Relaxed structures: amorphous Hf10Te90 oxide

A learned potential made each cell by melting and quenching, and DFT then relaxed it at 0 K.

A cell of the glass, with its volume free (Hf3O66Te30), relaxed in r2SCAN+rVV10:
99
Lattice="11.5569 0 0 0 11.5569 0 0 0 11.5569" pbc="T T T"
O 8.065 5.824 0.115
O 10.162 7.238 0.083
O 3.813 11.097 0.103
Te 6.962 4.346 0.442
O 1.538 6.59 0.478
O 11.331 9.414 0.627
O 1.367 1.028 0.683
O 4.198 2.055 0.677
Te 0.668 2.862 0.651
O 10.075 0.974 0.883
Te 4.026 7.682 0.865
O 5.536 8.84 0.932
O 7.567 0.589 0.958
O 8.491 3.317 1.128
Te 4.761 0.401 1.486
Te 3.78 3.91 1.483
O 10.743 5.158 1.725
Te 11.181 7.784 1.667
Te 9.075 11.304 1.917
O 2.031 3.332 2.009
O 2.991 8.667 2.11
Te 6.792 8.187 2.605
O 9.663 8.289 2.65
O 4.947 3.086 2.832
O 6.642 5.386 2.768
O 3.608 0.209 2.937
O 3.819 5.262 2.943
Te 1.557 11.102 2.925
O 7.073 10.009 2.961
Te 9.833 4.283 3.138
O 11.036 2.816 3.174
O 11.14 11.292 3.196
O 5.16 7.938 3.54
O 8.828 0.933 3.561
O 1.519 7.139 3.939
Te 5.481 4.621 3.981
O 1.443 1.069 4.106
Hf 3.256 8.225 4.157
O 1.915 9.85 4.28
Te 6.89 1.302 4.36
Te 1.23 5.334 4.385
O 10.859 5.415 4.391
O 7.042 3.173 4.454
O 7.719 7.893 4.469
Te 9.03 9.244 4.546
Hf 10.933 1.229 4.639
O 9.733 2.827 5.324
O 2.94 3.529 5.296
O 3.687 6.496 5.402
O 10.317 8.245 5.524
O 5.312 1.41 5.86
O 3.942 9.242 5.866
O 11.057 11.072 5.895
O 7.788 0.966 5.983
Te 2.478 1.897 5.991
O 0.582 2.124 6.168
O 1.191 5.731 6.246
O 8.23 9.89 6.29
Te 0.235 9.444 6.435
O 8.832 5.105 6.525
Te 8.926 3.139 6.944
Te 3.078 5.898 7.047
O 8.09 7.367 7.316
Te 6.967 8.979 7.307
Te 6.237 1.114 7.491
Te 9.715 6.462 7.495
O 1.911 10.419 7.513
O 2.477 7.679 7.626
Te 3.456 9.391 7.647
O 6.027 10.794 7.573
O 9.787 1.4 7.708
O 2.432 2.795 7.896
O 10.547 3.796 7.91
O 4.948 6.455 7.94
O 10.756 9.258 8.011
O 4.986 3.641 8.268
O 4.48 0.976 8.463
Te 11.303 2.118 8.562
Te 6.066 5.13 8.746
O 7.694 9.273 9.074
Te 3.553 2.384 9.349
O 9.006 6.006 9.263
O 2.254 0.819 9.658
O 11.541 6.055 9.735
O 7.929 0.441 9.847
O 0.992 8.562 9.895
Te 10.772 9.343 10.116
O 11.504 11.094 10.059
O 10.394 2.403 10.231
Te 1.737 6.795 10.21
O 7.376 3.293 10.413
O 5.506 5.359 10.509
Te 7.139 10.431 10.566
O 1.641 3.506 10.779
O 3.358 8.237 10.759
Te 9.966 5.486 10.889
Te 1.848 11.157 11.013
Hf 8.675 1.829 11.192
O 8.583 9.828 11.529

A cell of the glass, with its volume free (Hf4O68Te30), relaxed in r2SCAN+rVV10:
102
Lattice="11.6083 0 0 0 11.6083 0 0 0 11.6083" pbc="T T T"
O 3.218 7.961 0.088
O 6.962 11.424 0.116
Te 10.684 2.243 0.166
Te 1.764 5.947 0.251
O 1.044 4.135 0.379
O 3.426 4.981 0.442
Te 5.514 1.574 0.716
O 8.667 4.477 0.838
O 8.456 7.882 0.787
O 1.867 11.081 0.855
Te 5.026 8.766 1.049
O 5.41 6.835 1.062
Hf 2.593 3.147 1.465
O 10.72 9.5 1.461
O 4.566 11.58 1.474
O 4.522 2.828 1.715
Te 8.272 9.505 1.744
Te 9.871 5.632 1.805
O 11.345 1.729 1.933
O 6.811 1.789 2.143
O 6.563 8.875 2.394
O 3.95 9.011 2.523
Te 3.005 11.35 2.614
O 2.415 1.527 2.726
O 10.683 4.223 2.767
O 11.372 7.152 3.032
O 2.376 4.364 3.066
O 8.711 6.085 3.235
Te 10.04 2.304 3.322
Te 6.786 5.445 3.321
Te 11.055 8.926 3.293
O 9.119 8.908 3.436
O 7.726 3.755 3.71
O 5.298 4.043 3.734
O 7.283 11.074 3.831
O 10.065 0.247 3.863
Te 6.335 2.43 3.981
O 4.497 0.08 4.094
Te 5.721 10.329 4.651
O 11.16 2.587 4.807
Te 2.973 3.696 4.761
O 6.619 6.143 5.045
O 8.162 1.648 5.176
Te 3.047 7.637 5.188
Te 8.817 11.47 5.248
O 3.15 9.533 5.31
O 3.834 5.229 5.467
O 1.485 4.384 5.735
Te 11.119 4.395 5.855
O 10.329 8.326 5.881
O 0.408 10.17 6.045
O 6.348 3.604 6.198
O 1.412 7.457 6.199
O 6.177 11.286 6.225
O 9.042 4.18 6.284
O 4.376 7.414 6.478
O 7.568 8.92 6.504
Te 2.221 11.07 6.491
Te 8.752 7.434 6.619
Hf 5.473 5.51 6.708
O 9.976 0.673 6.787
O 3.339 2.584 6.781
Te 0.247 8.678 7.221
Te 7.878 3.116 7.259
O 11.407 3.396 7.473
O 10.831 5.855 7.522
O 1.194 0.748 7.719
Te 5.256 1 7.698
O 3.859 11.353 7.696
O 6.453 6.918 7.811
O 2.066 9.673 7.809
Te 6 8.761 8.048
Te 11.011 0.786 8.326
O 4.34 4.737 8.254
O 9.267 7.944 8.329
Te 3.089 3.359 8.451
O 7.234 4.445 8.46
O 11.001 10.544 8.857
O 6.184 0.113 9.068
Te 10.958 4.757 9.07
O 4.267 2.045 9.177
O 4.44 8.039 9.269
O 9.585 3.416 9.352
O 7.045 8.857 9.588
O 1.875 6.203 10.036
Te 2.831 8.671 9.957
O 9.522 5.785 10.062
Te 7.932 0.389 10.259
Hf 8.667 7.728 10.271
Hf 7.96 4.324 10.483
O 3.625 10.365 10.513
O 7.6 2.242 10.588
O 7.135 6.286 10.579
O 10.887 8.06 10.583
Te 2.243 0.244 10.777
O 0.523 1.592 10.814
O 9.093 9.848 10.798
Te 5.217 5.847 10.987
Te 10.957 9.866 11.011
O 5.999 4.192 11.343
O 9.716 0.642 11.53
O 3.104 1.718 11.52

A cell of the glass, with its volume free (Hf3O66Te30), relaxed in r2SCAN+rVV10:
99
Lattice="11.5913 0 0 0 11.5913 0 0 0 11.5913" pbc="T T T"
Te 4.651 0.115 0.018
O 5.354 4.919 0.122
Te 11.179 4.3 0.227
O 5.454 1.782 0.412
Te 8.892 6.791 0.522
O 7.834 10.736 0.454
O 10.248 0.244 0.816
O 3.092 3.217 0.786
O 9.434 3.939 0.836
O 6.929 7.645 0.886
O 4.21 7.86 1.01
Te 0.334 8.429 1.036
Te 0.59 0.383 1.073
O 3.443 0.119 1.467
Hf 5.092 3.411 1.513
O 10.046 8.129 1.506
O 7.005 3.884 1.915
O 0.121 5.358 2.119
O 5.982 9.706 2.178
O 0.169 1.847 2.312
Te 5.731 7.762 2.292
Te 7.794 10.434 2.342
O 0.74 9.509 2.485
Te 8.583 3.255 2.637
Te 1.955 5.44 2.679
O 7.024 0.476 2.766
O 4.566 4.859 3.125
Te 3.074 10.409 3.148
O 5.033 2.205 3.169
O 9.031 5.132 3.153
O 7.528 7.969 3.449
O 1.954 0.19 3.624
O 1.785 7.039 3.661
O 1.791 4.251 4.112
O 4.615 11.096 4.101
Te 0.386 1.536 4.223
O 10.815 0.102 4.31
Te 5.708 1.015 4.407
O 10.535 3.058 4.412
O 7.683 3.186 4.463
Te 10.328 5.556 4.488
O 9.848 7.404 4.621
Te 5.202 4.452 4.853
O 2.734 9.405 4.961
O 5.807 6.181 5.26
Te 7.968 7.974 5.26
Te 1.182 8.395 5.26
O 8.348 9.835 5.257
O 8.549 0.942 5.458
O 4.162 1.904 5.512
O 5.945 8.684 5.753
Hf 9.131 2.869 5.878
O 9.178 5.036 5.901
O 3.673 4.804 6.061
Te 1.781 4.9 6.309
Te 9.571 11.236 6.325
O 1.986 7.175 6.436
O 10.789 1.44 6.645
O 1.764 2.916 6.791
Te 5.015 7.483 6.868
O 0.631 9.552 6.943
O 4.501 11.384 7.164
O 11.014 3.815 7.254
Te 4.219 1.651 7.381
O 1.706 0.513 7.517
O 6.047 2.139 7.456
O 8.466 0.054 7.874
Te 0.438 2.069 7.944
O 8.675 2.987 7.856
O 6.505 6.884 7.889
Te 6.148 10.434 7.863
O 2.302 5.175 8.214
O 4.788 9.045 8.188
Te 9.94 4.761 8.524
O 11.324 6.128 8.507
Te 1.24 10.485 8.472
Hf 7.515 1.714 8.909
O 11.225 11.292 8.937
Te 8.1 7.608 9.044
O 6.115 0.094 9.297
O 7.216 9.254 9.306
Te 1.536 6.497 9.373
O 4.23 3.406 9.726
O 10.647 3.693 9.916
Te 5.694 4.702 9.9
O 3.606 6.89 9.897
O 6.944 3.319 10.016
O 7.554 6.205 10.233
O 3.358 0.961 10.436
O 8.746 1.131 10.42
Te 2.613 2.782 10.628
O 9.068 8.115 10.725
Te 4.548 8.314 10.712
O 1.506 5.28 10.776
O 3.329 9.696 10.764
Te 9.392 11.044 10.853
O 0.826 1.59 11.269
O 10.576 6.041 11.251
O 0.09 9.787 11.366

A cell of the glass, with its volume free (Hf3O66Te30), relaxed in r2SCAN+rVV10:
99
Lattice="11.6028 0 0 0 11.6028 0 0 0 11.6028" pbc="T T T"
O 6.922 4.455 0.134
O 9.781 5.64 0.054
O 11.249 1.449 0.307
O 10.242 10.406 0.28
Te 10.887 7.261 0.356
O 6.051 10.661 0.451
O 8.903 2.992 0.652
Te 9.626 0.532 0.815
O 3.445 5.86 0.768
O 6.387 1.88 0.913
Te 1.866 4.843 0.869
Te 3.31 8.622 1.146
Te 5.166 0.51 1.315
O 5.13 7.89 1.345
Te 6.985 8.437 1.333
O 1.696 11.44 1.348
Hf 8.373 4.914 1.467
O 3.35 3.497 1.633
O 7.552 6.726 1.893
O 3.577 10.083 2.291
Te 4.562 4.758 2.374
O 9.977 4.944 2.819
O 7.39 3.971 3.009
O 0.063 0.626 3.16
O 1.061 9.184 3.349
O 7.029 0.529 3.404
O 9.339 2.031 3.437
O 3.166 5.648 3.398
Hf 1.97 11.108 3.364
O 10.714 7.287 3.619
O 2.878 1.264 3.728
O 4.785 3.414 3.839
Te 11.458 5.308 3.835
O 0.255 3.366 3.988
O 5.903 9.721 4.04
Te 7.742 2.73 4.333
Te 11.094 8.978 4.337
Te 7.642 10.632 4.28
Te 10.936 1.698 4.503
O 4.354 7.785 4.571
Te 3.296 2.705 4.866
O 3.282 10.448 4.957
Te 2.86 6.691 5.111
O 9.334 0.058 5.342
O 9.001 3.793 5.323
O 0.761 10.955 5.256
Te 4.691 9.445 5.547
O 11.335 5.407 5.852
O 4.392 1.835 6.038
O 9.276 6.86 6.024
O 0.24 8.208 5.95
O 3.717 5.389 6.061
O 7.113 10.841 6.115
O 6.946 5.746 6.237
Te 7.602 7.513 6.568
O 1.243 1.528 6.776
O 3.041 8.249 6.765
O 9.22 9.277 6.853
Te 11.026 6.861 7.102
Te 1.208 11.235 7.06
O 10.56 2.755 7.173
Te 9.007 11.105 7.159
O 7.778 2.374 7.284
Te 8.946 3.798 7.342
Te 5.48 4.909 7.48
O 1.395 6.386 7.559
O 11.015 11.211 7.62
Te 5.596 0.932 7.809
Te 0.8 3.156 7.913
O 5.228 6.823 7.859
O 4.137 11.4 8.422
O 7.845 7.438 8.489
Te 2.481 7.632 8.48
O 1.092 8.888 8.672
O 5.231 2.519 8.773
O 2.575 2.376 8.872
O 3.895 4.874 8.917
O 6.723 4.986 8.901
O 11.282 4.808 8.959
O 5.654 8.916 9.214
O 6.531 0.153 9.311
O 0.076 2.303 9.471
Te 6.255 7.127 9.59
O 9.086 3.452 9.656
Te 3.787 3.298 9.948
Hf 5.048 10.596 10.102
Te 11.337 9.749 10.23
O 1.217 11.232 10.226
O 10.386 7.888 10.258
Te 10.753 3.807 10.481
O 1.952 4.019 10.801
O 8.664 0.838 10.87
Te 7.468 2.713 10.963
O 3.654 9.339 11.075
O 7.443 8.225 11.164
O 4.128 0.616 11.299
Te 1.518 0.955 11.502
O 0.852 6.276 11.478
O 0.72 8.853 11.56

A cell of the glass, with its volume free (Hf4O68Te30), relaxed in r2SCAN+rVV10:
102
Lattice="11.6523 0 0 0 11.6523 0 0 0 11.6523" pbc="T T T"
O 2.918 0.107 0.078
O 6.869 8.613 0.093
O 9.615 8.888 0.121
O 0.33 7.786 0.21
O 5.434 6.088 0.363
O 9.408 2.658 0.521
O 8.603 5.306 0.706
Te 2.176 8.456 0.723
O 5.791 10.998 0.671
O 4.329 8.494 0.776
O 4.98 1.892 0.907
Te 3.136 3.327 1.275
O 2.036 4.9 1.521
O 10.559 11.639 1.502
O 11.165 4.661 1.57
Te 9.839 7.827 1.649
O 1.676 2.127 1.697
Te 6.7 9.407 1.843
O 8.178 10.659 1.812
Te 1.791 0.23 1.919
Te 9.287 4.015 1.859
Te 7.055 1.56 1.975
O 7.141 3.425 2.149
O 2.363 7.452 2.29
O 8.019 8.018 2.371
O 10.444 9.235 2.745
O 3.399 0.188 2.838
Te 0.703 5.443 2.868
O 3.766 3.467 3.018
Te 4.227 6.236 3.016
O 8.678 1.289 3.144
Te 9.561 11.061 3.205
O 5.968 1.267 3.433
O 0.691 0.422 3.687
O 4.72 7.908 3.78
O 0.911 4.038 4.106
O 10.385 6.518 4.054
O 2.862 5.786 4.227
Te 3.448 9.384 4.248
O 5.552 5.487 4.28
O 5.028 10.374 4.382
O 7.836 10.602 4.435
Hf 4.465 0.888 4.647
O 8.377 4.885 4.666
Te 6.603 3.88 4.895
O 2.571 1.832 4.955
Hf 2.954 3.863 5.106
Te 8.872 6.774 5.101
Te 9.682 2.504 5.35
O 4.747 2.855 5.425
O 0.444 10.148 5.38
Te 1.257 0.436 5.495
O 2.94 11.143 5.46
O 9.756 8.748 5.725
O 3.289 8.566 5.959
O 5.846 0.378 6.15
O 10.188 0.842 6.1
Te 6.907 10.466 6.053
O 8.021 2.552 6.169
Te 11.461 8.756 6.459
O 6.494 4.733 6.598
O 1.632 3.694 6.72
O 3.772 5.099 6.668
O 10.548 3.505 6.784
Te 0.192 4.923 6.766
O 9.675 6.244 6.77
Te 5.339 6.36 6.878
O 8.124 11.117 7.371
Te 3.868 9.554 7.649
O 7.194 7.147 7.657
O 10.95 9.808 7.977
O 2.028 10.056 7.955
Hf 9.961 11.649 8.026
O 4.198 7.847 8.257
O 0.045 1.119 8.443
O 0.009 4.979 8.624
O 5.215 5.568 8.62
Te 8.553 6.257 8.626
Te 3.828 4.228 8.687
Te 7.24 2.059 8.815
O 9.054 1.59 8.963
O 2.597 5.613 9.063
O 0.537 7.571 9.21
O 9.397 7.801 9.236
O 7.533 3.792 9.459
Te 0.034 2.573 9.682
O 3.782 10.167 9.734
Te 2.131 11.171 9.715
O 1.829 2.801 9.987
O 10.034 10.885 10.016
Te 1.14 6.142 10.229
O 7.177 6.258 10.249
Hf 10.836 8.936 10.159
O 4.806 3.946 10.389
O 6.838 1.296 10.502
O 0.968 10.022 10.566
O 2.686 7.178 11.022
Te 5.315 7.707 10.997
O 11.48 1.238 11.136
Te 4.926 0.561 11.223
Te 6.619 4.66 11.161
Te 9.71 0.637 11.579
